Relaxed structures from a DFT study of these cases:
- SiH4 adsorbed on Si(100)-(2×1), with one H on each dimer atom
- the reaction SiH4 → SiH3* + H* (opening one of the surface's Si-Si bonds) on Si(100)-(2×1), with one H on each dimer atom
- the reaction Si-H* + SiH4 → Si-SiH3* + H2 on Si(100)-(2×1), with one H on each dimer atom

They can include metastable forms and reference structures, such as a clean host or a free molecule. Learned potentials proposed many of the starting structures, and made any amorphous part.

A slab (H28Si57), relaxed in r2SCAN+rVV10 with the first 32 atoms held:
85
Lattice="10.8715 0 0 0 10.8715 0 0 0 27.5" pbc="T T F"
H 0.806 0.806 6.006
H 6.239 0.804 6
H 1.912 1.912 6.006
H 7.35 1.914 6
H 3.524 3.524 6.006
H 8.957 3.522 6
H 4.63 4.63 6.006
H 10.068 4.632 6
H 0.804 6.239 6
H 6.242 6.242 6.006
H 7.348 7.348 6.006
H 1.914 7.35 6
H 3.522 8.957 6
H 8.959 8.959 6.006
H 4.632 10.068 6
H 10.066 10.066 6.006
Si 0 0 6.928
Si 5.436 0 6.928
Si 2.718 2.718 6.928
Si 8.154 2.718 6.928
Si 0 5.436 6.928
Si 5.436 5.436 6.928
Si 2.718 8.154 6.928
Si 8.154 8.154 6.928
Si 4.077 1.359 8.287
Si 9.513 1.359 8.287
Si 1.359 4.077 8.287
Si 6.795 4.077 8.287
Si 4.077 6.795 8.287
Si 9.513 6.795 8.287
Si 1.359 9.513 8.287
Si 6.795 9.513 8.287
Si 8.132 0.022 9.645
Si 5.46 2.695 9.643
Si 10.849 2.743 9.645
Si 8.177 5.413 9.645
Si 2.694 5.459 9.643
Si 0.023 8.129 9.644
Si 5.414 8.177 9.644
Si 2.74 10.849 9.645
Si 1.359 1.36 10.921
Si 4.076 4.076 10.919
Si 6.797 6.795 10.919
Si 9.512 9.512 10.919
Si 6.797 1.361 11.085
Si 9.513 4.077 11.087
Si 1.356 6.792 11.086
Si 4.078 9.513 11.084
Si 0 0 12.234
Si 2.717 2.721 12.239
Si 5.438 5.435 12.233
Si 8.156 8.152 12.239
Si 5.439 0.002 12.483
Si 8.155 2.719 12.49
Si 10.87 5.434 12.496
Si 2.716 8.15 12.482
Si 9.591 1.279 13.729
Si 4.006 1.435 13.725
Si 1.435 4 13.741
Si 6.717 4.155 13.729
Si 4.151 6.719 13.722
Si 9.436 6.87 13.74
Si 6.873 9.439 13.727
Si 1.283 9.585 13.724
Si 2.221 0.497 14.942
Si 0.518 2.194 14.946
Si 4.929 3.224 14.95
Si 7.63 5.954 14.946
Si 5.933 7.655 14.943
Si 10.366 8.667 14.95
Si 3.231 4.931 14.95
Si 8.66 10.365 14.95
H 2.594 0.119 16.337
H 5.307 2.849 16.345
H 2.869 5.317 16.346
H 10.754 5.323 16.274
H 5.554 8.029 16.337
H 10.752 8.308 16.346
H 8.28 10.744 16.343
H 0.149 2.536 16.351
H 7.971 5.586 16.352
Si 10.551 5.116 17.73
H 9.512 4.084 17.948
H 0.954 4.67 18.34
H 10.121 6.392 18.349

A slab (H28Si57), relaxed in r2SCAN+rVV10 with the first 32 atoms held:
85
Lattice="10.8715 0 0 0 10.8715 0 0 0 27.5" pbc="T T F"
H 0.806 0.806 6.006
H 6.239 0.804 6
H 1.912 1.912 6.006
H 7.35 1.914 6
H 3.524 3.524 6.006
H 8.957 3.522 6
H 4.63 4.63 6.006
H 10.068 4.632 6
H 0.804 6.239 6
H 6.242 6.242 6.006
H 7.348 7.348 6.006
H 1.914 7.35 6
H 3.522 8.957 6
H 8.959 8.959 6.006
H 4.632 10.068 6
H 10.066 10.066 6.006
Si 0 0 6.928
Si 5.436 0 6.928
Si 2.718 2.718 6.928
Si 8.154 2.718 6.928
Si 0 5.436 6.928
Si 5.436 5.436 6.928
Si 2.718 8.154 6.928
Si 8.154 8.154 6.928
Si 4.077 1.359 8.287
Si 9.513 1.359 8.287
Si 1.359 4.077 8.287
Si 6.795 4.077 8.287
Si 4.077 6.795 8.287
Si 9.513 6.795 8.287
Si 1.359 9.513 8.287
Si 6.795 9.513 8.287
Si 8.132 0.024 9.643
Si 5.461 2.695 9.642
Si 10.847 2.742 9.644
Si 8.176 5.412 9.643
Si 2.696 5.459 9.642
Si 0.023 8.13 9.643
Si 5.413 8.177 9.643
Si 2.74 10.849 9.643
Si 1.356 1.357 10.917
Si 4.079 4.077 10.918
Si 6.795 6.793 10.917
Si 9.513 9.514 10.916
Si 6.798 1.362 11.085
Si 9.51 4.075 11.085
Si 1.358 6.794 11.082
Si 4.078 9.513 11.083
Si -0.001 0 12.235
Si 2.717 2.719 12.229
Si 5.439 5.433 12.236
Si 8.154 8.154 12.229
Si 5.439 0.002 12.479
Si 8.155 2.718 12.494
Si 10.87 5.433 12.484
Si 2.717 8.151 12.481
Si 9.591 1.279 13.734
Si 4.003 1.435 13.717
Si 1.435 4 13.725
Si 6.718 4.154 13.736
Si 4.152 6.719 13.722
Si 9.437 6.872 13.722
Si 6.874 9.438 13.721
Si 1.284 9.586 13.723
Si 2.22 0.501 14.938
Si 0.52 2.201 14.942
Si 4.921 3.224 14.945
Si 3.223 4.931 14.943
Si 7.64 5.958 14.939
Si 5.937 7.656 14.939
Si 10.366 8.659 14.942
Si 8.661 10.36 14.946
H 2.599 0.124 16.332
H 0.167 2.568 16.345
H 5.279 2.838 16.341
H 8.222 2.831 16.33
H 2.846 5.308 16.338
H 8.014 5.615 16.344
H 5.563 8.032 16.334
H 10.743 8.284 16.337
H 8.279 10.725 16.341
Si 8.346 3.072 17.79
H 9.482 3.987 18.046
H 7.094 3.684 18.292
H 8.582 1.781 18.477

A slab (H28Si57), relaxed in r2SCAN+rVV10 with the first 32 atoms held:
85
Lattice="10.8715 0 0 0 10.8715 0 0 0 27.5" pbc="T T F"
H 0.806 0.806 6.006
H 6.239 0.804 6
H 1.912 1.912 6.006
H 7.35 1.914 6
H 3.524 3.524 6.006
H 8.957 3.522 6
H 4.63 4.63 6.006
H 10.068 4.632 6
H 0.804 6.239 6
H 6.242 6.242 6.006
H 7.348 7.348 6.006
H 1.914 7.35 6
H 3.522 8.957 6
H 8.959 8.959 6.006
H 4.632 10.068 6
H 10.066 10.066 6.006
Si 0 0 6.928
Si 5.436 0 6.928
Si 2.718 2.718 6.928
Si 8.154 2.718 6.928
Si 0 5.436 6.928
Si 5.436 5.436 6.928
Si 2.718 8.154 6.928
Si 8.154 8.154 6.928
Si 4.077 1.359 8.287
Si 9.513 1.359 8.287
Si 1.359 4.077 8.287
Si 6.795 4.077 8.287
Si 4.077 6.795 8.287
Si 9.513 6.795 8.287
Si 1.359 9.513 8.287
Si 6.795 9.513 8.287
Si 8.133 0.022 9.645
Si 5.46 2.695 9.643
Si 10.849 2.741 9.645
Si 8.176 5.413 9.644
Si 2.695 5.461 9.643
Si 0.024 8.13 9.645
Si 5.412 8.178 9.644
Si 2.74 10.848 9.645
Si 1.357 1.356 10.921
Si 4.078 4.079 10.919
Si 6.793 6.794 10.917
Si 9.515 9.514 10.92
Si 6.796 1.359 11.085
Si 9.513 4.076 11.083
Si 1.361 6.798 11.087
Si 4.075 9.51 11.087
Si 2.717 2.721 12.232
Si 5.437 5.437 12.238
Si 8.152 8.153 12.232
Si 0.004 10.868 12.243
Si 8.155 2.717 12.486
Si 0.002 5.436 12.485
Si 2.718 8.153 12.497
Si 5.435 10.87 12.483
Si 9.59 1.282 13.729
Si 4.002 1.435 13.719
Si 1.437 4.002 13.729
Si 6.721 4.153 13.726
Si 4.156 6.719 13.738
Si 9.435 6.87 13.722
Si 6.871 9.435 13.727
Si 1.284 9.588 13.747
Si 2.215 0.518 14.949
Si 0.508 2.214 14.948
Si 4.933 3.218 14.944
Si 3.233 4.92 14.949
Si 7.65 5.941 14.946
Si 10.35 8.662 14.946
Si 8.654 10.369 14.947
Si 5.95 7.645 14.952
H 2.609 0.169 16.345
H 0.129 2.589 16.343
H 5.308 2.839 16.339
H 8.028 5.564 16.34
H 5.586 8.024 16.348
H 2.608 8.155 16.334
H 10.69 8.275 16.347
H 8.276 10.744 16.341
H 2.863 5.277 16.35
Si 2.424 8.169 17.808
H 1.77 6.91 18.235
H 1.576 9.322 18.189
H 3.749 8.289 18.461

A slab (H28Si57), relaxed in r2SCAN+rVV10 with the first 32 atoms held:
85
Lattice="10.8715 0 0 0 10.8715 0 0 0 27.5" pbc="T T F"
H 0.806 0.806 6.006
H 6.239 0.804 6
H 1.912 1.912 6.006
H 7.35 1.914 6
H 3.524 3.524 6.006
H 8.957 3.522 6
H 4.63 4.63 6.006
H 10.068 4.632 6
H 0.804 6.239 6
H 6.242 6.242 6.006
H 7.348 7.348 6.006
H 1.914 7.35 6
H 3.522 8.957 6
H 8.959 8.959 6.006
H 4.632 10.068 6
H 10.066 10.066 6.006
Si 0 0 6.928
Si 5.436 0 6.928
Si 2.718 2.718 6.928
Si 8.154 2.718 6.928
Si 0 5.436 6.928
Si 5.436 5.436 6.928
Si 2.718 8.154 6.928
Si 8.154 8.154 6.928
Si 4.077 1.359 8.287
Si 9.513 1.359 8.287
Si 1.359 4.077 8.287
Si 6.795 4.077 8.287
Si 4.077 6.795 8.287
Si 9.513 6.795 8.287
Si 1.359 9.513 8.287
Si 6.795 9.513 8.287
Si 8.131 0.023 9.644
Si 5.459 2.694 9.644
Si 10.85 2.742 9.645
Si 8.178 5.413 9.644
Si 2.695 5.458 9.644
Si 0.024 8.128 9.644
Si 5.413 8.179 9.644
Si 2.74 10.85 9.645
Si 1.36 1.359 10.922
Si 4.076 4.075 10.921
Si 6.796 6.795 10.916
Si 9.512 9.511 10.916
Si 6.793 1.359 11.086
Si 9.514 4.076 11.085
Si 1.359 6.794 11.085
Si 4.078 9.515 11.086
Si 2.718 2.719 12.244
Si 5.439 5.436 12.232
Si 8.154 8.153 12.236
Si -0.001 10.869 12.232
Si 5.435 0.002 12.491
Si 8.153 2.718 12.486
Si 0.001 5.434 12.491
Si 2.718 8.153 12.485
Si 9.588 1.277 13.723
Si 4.001 1.436 13.739
Si 1.436 4.003 13.741
Si 6.718 4.155 13.725
Si 4.157 6.72 13.723
Si 9.437 6.87 13.73
Si 6.873 9.435 13.731
Si 1.281 9.588 13.726
Si 0.502 2.204 14.946
Si 7.646 5.942 14.948
Si 5.944 7.646 14.949
Si 10.365 8.662 14.947
Si 8.661 10.365 14.949
Si 2.207 0.502 14.953
Si 4.933 3.23 14.954
Si 3.232 4.937 14.952
H 2.576 0.107 16.344
H 0.094 2.572 16.335
H 5.326 2.86 16.346
H 2.865 5.339 16.342
H 8.019 5.562 16.343
H 5.564 8.022 16.342
H 10.745 8.29 16.343
H 8.283 10.746 16.342
H 2.785 2.713 17.385
H 1.139 4.088 18.502
Si 2.007 2.896 18.634
H 1.178 1.692 18.872
H 2.945 3.088 19.765

A slab (H28Si57), relaxed in r2SCAN+rVV10 with the first 32 atoms held:
85
Lattice="10.8715 0 0 0 10.8715 0 0 0 27.5" pbc="T T F"
H 0.806 0.806 6.006
H 6.239 0.804 6
H 1.912 1.912 6.006
H 7.35 1.914 6
H 3.524 3.524 6.006
H 8.957 3.522 6
H 4.63 4.63 6.006
H 10.068 4.632 6
H 0.804 6.239 6
H 6.242 6.242 6.006
H 7.348 7.348 6.006
H 1.914 7.35 6
H 3.522 8.957 6
H 8.959 8.959 6.006
H 4.632 10.068 6
H 10.066 10.066 6.006
Si 0 0 6.928
Si 5.436 0 6.928
Si 2.718 2.718 6.928
Si 8.154 2.718 6.928
Si 0 5.436 6.928
Si 5.436 5.436 6.928
Si 2.718 8.154 6.928
Si 8.154 8.154 6.928
Si 4.077 1.359 8.287
Si 9.513 1.359 8.287
Si 1.359 4.077 8.287
Si 6.795 4.077 8.287
Si 4.077 6.795 8.287
Si 9.513 6.795 8.287
Si 1.359 9.513 8.287
Si 6.795 9.513 8.287
Si 8.133 0.022 9.644
Si 5.46 2.695 9.642
Si 10.849 2.741 9.644
Si 8.176 5.413 9.643
Si 2.695 5.461 9.642
Si 0.024 8.13 9.643
Si 5.412 8.178 9.643
Si 2.74 10.848 9.644
Si 1.357 1.356 10.919
Si 4.078 4.079 10.916
Si 6.793 6.794 10.915
Si 9.515 9.513 10.918
Si 6.795 1.358 11.083
Si 9.513 4.076 11.082
Si 1.361 6.798 11.085
Si 4.075 9.511 11.085
Si 2.718 2.721 12.227
Si 5.436 5.436 12.234
Si 8.152 8.153 12.228
Si 0.003 10.868 12.239
Si 8.155 2.717 12.483
Si 0.002 5.436 12.481
Si 2.718 8.153 12.493
Si 5.436 10.87 12.481
Si 9.59 1.281 13.725
Si 4.002 1.436 13.716
Si 1.436 4.003 13.722
Si 6.72 4.152 13.721
Si 4.155 6.719 13.732
Si 9.435 6.87 13.717
Si 6.872 9.435 13.723
Si 1.284 9.588 13.741
Si 2.213 0.519 14.943
Si 0.506 2.216 14.942
Si 4.931 3.221 14.94
Si 3.229 4.923 14.944
Si 7.65 5.94 14.939
Si 5.95 7.644 14.945
Si 10.352 8.66 14.942
Si 8.655 10.367 14.944
H 2.607 0.172 16.34
H 0.128 2.592 16.337
H 5.307 2.843 16.335
H 2.854 5.285 16.342
H 8.027 5.563 16.334
H 5.586 8.02 16.342
H 10.699 8.27 16.34
H 8.274 10.743 16.337
H 2.661 8.215 16.383
Si 2.53 8.325 17.858
H 1.509 9.345 18.192
H 2.12 7.013 18.411
H 3.835 8.722 18.436

A slab (H28Si57), relaxed in r2SCAN+rVV10 with the first 32 atoms held:
85
Lattice="10.8715 0 0 0 10.8715 0 0 0 27.5" pbc="T T F"
H 0.806 0.806 6.006
H 6.239 0.804 6
H 1.912 1.912 6.006
H 7.35 1.914 6
H 3.524 3.524 6.006
H 8.957 3.522 6
H 4.63 4.63 6.006
H 10.068 4.632 6
H 0.804 6.239 6
H 6.242 6.242 6.006
H 7.348 7.348 6.006
H 1.914 7.35 6
H 3.522 8.957 6
H 8.959 8.959 6.006
H 4.632 10.068 6
H 10.066 10.066 6.006
Si 0 0 6.928
Si 5.436 0 6.928
Si 2.718 2.718 6.928
Si 8.154 2.718 6.928
Si 0 5.436 6.928
Si 5.436 5.436 6.928
Si 2.718 8.154 6.928
Si 8.154 8.154 6.928
Si 4.077 1.359 8.287
Si 9.513 1.359 8.287
Si 1.359 4.077 8.287
Si 6.795 4.077 8.287
Si 4.077 6.795 8.287
Si 9.513 6.795 8.287
Si 1.359 9.513 8.287
Si 6.795 9.513 8.287
Si 8.131 0.023 9.645
Si 5.458 2.694 9.644
Si 10.85 2.742 9.645
Si 8.178 5.413 9.643
Si 2.695 5.458 9.644
Si 0.024 8.128 9.644
Si 5.413 8.179 9.644
Si 2.74 10.85 9.645
Si 1.36 1.36 10.923
Si 4.075 4.075 10.923
Si 6.797 6.795 10.915
Si 9.512 9.511 10.916
Si 6.793 1.359 11.086
Si 9.514 4.076 11.085
Si 1.359 6.794 11.086
Si 4.078 9.515 11.086
Si 2.716 2.72 12.246
Si 5.441 5.435 12.231
Si 8.154 8.153 12.235
Si 0 10.868 12.232
Si 5.434 0.002 12.492
Si 8.153 2.717 12.485
Si 0.001 5.434 12.492
Si 2.718 8.154 12.485
Si 9.588 1.276 13.72
Si 4 1.436 13.741
Si 1.433 4.002 13.746
Si 6.72 4.155 13.725
Si 4.159 6.722 13.72
Si 9.437 6.87 13.73
Si 6.873 9.435 13.731
Si 1.282 9.588 13.727
Si 0.498 2.202 14.95
Si 3.235 4.938 14.948
Si 7.646 5.942 14.948
Si 5.944 7.645 14.949
Si 10.365 8.662 14.947
Si 8.661 10.365 14.948
Si 2.206 0.503 14.954
Si 4.934 3.23 14.954
H 2.575 0.11 16.346
H 0.085 2.559 16.339
H 5.326 2.864 16.346
H 2.876 5.35 16.337
H 8.02 5.562 16.343
H 5.563 8.021 16.342
H 10.744 8.29 16.343
H 8.284 10.747 16.341
H 2.713 2.708 17.354
H 1.148 4.31 18.272
Si 2.272 3.401 18.588
H 3.405 4.18 19.139
H 1.832 2.39 19.578

A slab (H28Si57), relaxed in r2SCAN+rVV10 with the first 32 atoms held:
85
Lattice="10.8715 0 0 0 10.8715 0 0 0 27.5" pbc="T T F"
H 0.806 0.806 6.005
H 6.239 0.804 6
H 1.912 1.912 6.005
H 7.35 1.914 6
H 3.524 3.524 6.005
H 8.957 3.522 6
H 4.63 4.63 6.005
H 10.068 4.632 6
H 0.804 6.239 6
H 6.242 6.242 6.005
H 7.348 7.348 6.005
H 1.914 7.35 6
H 3.522 8.957 6
H 8.959 8.959 6.005
H 4.632 10.068 6
H 10.066 10.066 6.005
Si 0 0 6.928
Si 5.436 0 6.928
Si 2.718 2.718 6.928
Si 8.154 2.718 6.928
Si 0 5.436 6.928
Si 5.436 5.436 6.928
Si 2.718 8.154 6.928
Si 8.154 8.154 6.928
Si 4.077 1.359 8.287
Si 9.513 1.359 8.287
Si 1.359 4.077 8.287
Si 6.795 4.077 8.287
Si 4.077 6.795 8.287
Si 9.513 6.795 8.287
Si 1.359 9.513 8.287
Si 6.795 9.513 8.287
Si 8.134 0.02 9.642
Si 5.462 2.692 9.645
Si 10.865 2.736 9.644
Si 8.155 5.422 9.644
Si 2.693 5.461 9.646
Si 0.026 8.127 9.645
Si 5.419 8.161 9.643
Si 2.732 10.869 9.645
Si 4.077 4.077 10.919
Si 9.514 9.511 10.918
Si 1.381 1.387 10.964
Si 9.513 4.079 11.04
Si 6.766 6.771 10.963
Si 4.075 9.513 11.041
Si 6.8 1.355 11.084
Si 1.359 6.796 11.092
Si 0.007 0.002 12.236
Si 8.152 8.146 12.236
Si 2.758 2.761 12.302
Si 5.396 5.395 12.303
Si 5.432 10.837 12.45
Si 8.189 2.723 12.45
Si 10.845 5.42 12.46
Si 2.734 8.18 12.46
Si 9.595 1.283 13.721
Si 4.03 1.384 13.722
Si 1.4 4.028 13.749
Si 6.769 4.124 13.723
Si 4.128 6.755 13.749
Si 9.437 6.866 13.725
Si 6.869 9.429 13.723
Si 1.287 9.588 13.726
Si 10.358 8.668 14.937
Si 8.655 10.37 14.935
Si 2.216 0.501 14.953
Si 0.507 2.206 14.957
Si 5.451 2.702 15.038
Si 7.653 5.937 14.953
Si 5.948 7.645 14.959
Si 2.533 5.623 15.066
H 1.476 6.676 15.219
H 6.333 1.821 15.86
H 4.644 3.512 15.991
H 2.587 0.123 16.348
H 8.029 5.565 16.349
H 10.716 8.314 16.342
H 8.282 10.743 16.331
H 0.119 2.565 16.354
H 5.586 8.031 16.355
Si 3.058 5.104 17.299
H 2.767 3.684 17.621
H 4.479 5.395 17.618
H 2.2 5.964 18.157

A slab (H26Si57), relaxed in r2SCAN+rVV10 with the first 32 atoms held:
83
Lattice="10.8715 0 0 0 10.8715 0 0 0 27.5" pbc="T T F"
H 0.806 0.806 6.006
H 6.239 0.804 6
H 1.912 1.912 6.006
H 7.35 1.914 6
H 3.524 3.524 6.006
H 8.957 3.522 6
H 4.63 4.63 6.006
H 10.068 4.632 6
H 0.804 6.239 6
H 6.242 6.242 6.006
H 7.348 7.348 6.006
H 1.914 7.35 6
H 3.522 8.957 6
H 8.959 8.959 6.006
H 4.632 10.068 6
H 10.066 10.066 6.006
Si 0 0 6.928
Si 5.436 0 6.928
Si 2.718 2.718 6.928
Si 8.154 2.718 6.928
Si 0 5.436 6.928
Si 5.436 5.436 6.928
Si 2.718 8.154 6.928
Si 8.154 8.154 6.928
Si 4.077 1.359 8.287
Si 9.513 1.359 8.287
Si 1.359 4.077 8.287
Si 6.795 4.077 8.287
Si 4.077 6.795 8.287
Si 9.513 6.795 8.287
Si 1.359 9.513 8.287
Si 6.795 9.513 8.287
Si 8.13 0.025 9.643
Si 5.459 2.695 9.644
Si 10.849 2.741 9.644
Si 8.178 5.412 9.644
Si 2.693 5.46 9.643
Si 0.023 8.131 9.644
Si 5.413 8.177 9.644
Si 2.742 10.848 9.644
Si 1.359 1.359 10.918
Si 4.075 4.077 10.915
Si 6.795 6.795 10.918
Si 9.513 9.515 10.916
Si 6.796 1.361 11.085
Si 9.513 4.076 11.086
Si 1.358 6.794 11.085
Si 4.078 9.512 11.084
Si 0 0.001 12.233
Si 2.718 2.718 12.233
Si 5.433 5.435 12.23
Si 8.156 8.155 12.231
Si 5.438 0 12.484
Si 8.155 2.718 12.489
Si 0.001 5.434 12.488
Si 2.718 8.152 12.484
Si 9.591 1.281 13.73
Si 4.002 1.435 13.724
Si 1.437 3.998 13.729
Si 6.715 4.156 13.722
Si 4.152 6.715 13.724
Si 9.435 6.871 13.723
Si 6.876 9.438 13.724
Si 1.282 9.588 13.722
Si 2.215 0.503 14.941
Si 0.513 2.205 14.947
Si 4.93 3.223 14.945
Si 3.227 4.927 14.948
Si 7.647 5.942 14.95
Si 5.945 7.645 14.935
Si 10.368 8.658 14.944
Si 8.664 10.361 14.948
H 2.593 0.123 16.335
H 0.144 2.575 16.345
H 5.309 2.84 16.338
H 2.851 5.308 16.343
H 5.571 8.017 16.333
H 10.753 8.282 16.337
H 8.286 10.738 16.342
H 9.116 4.254 17.219
Si 8.182 5.408 17.16
H 8.828 6.573 17.819
H 6.944 5.068 17.906
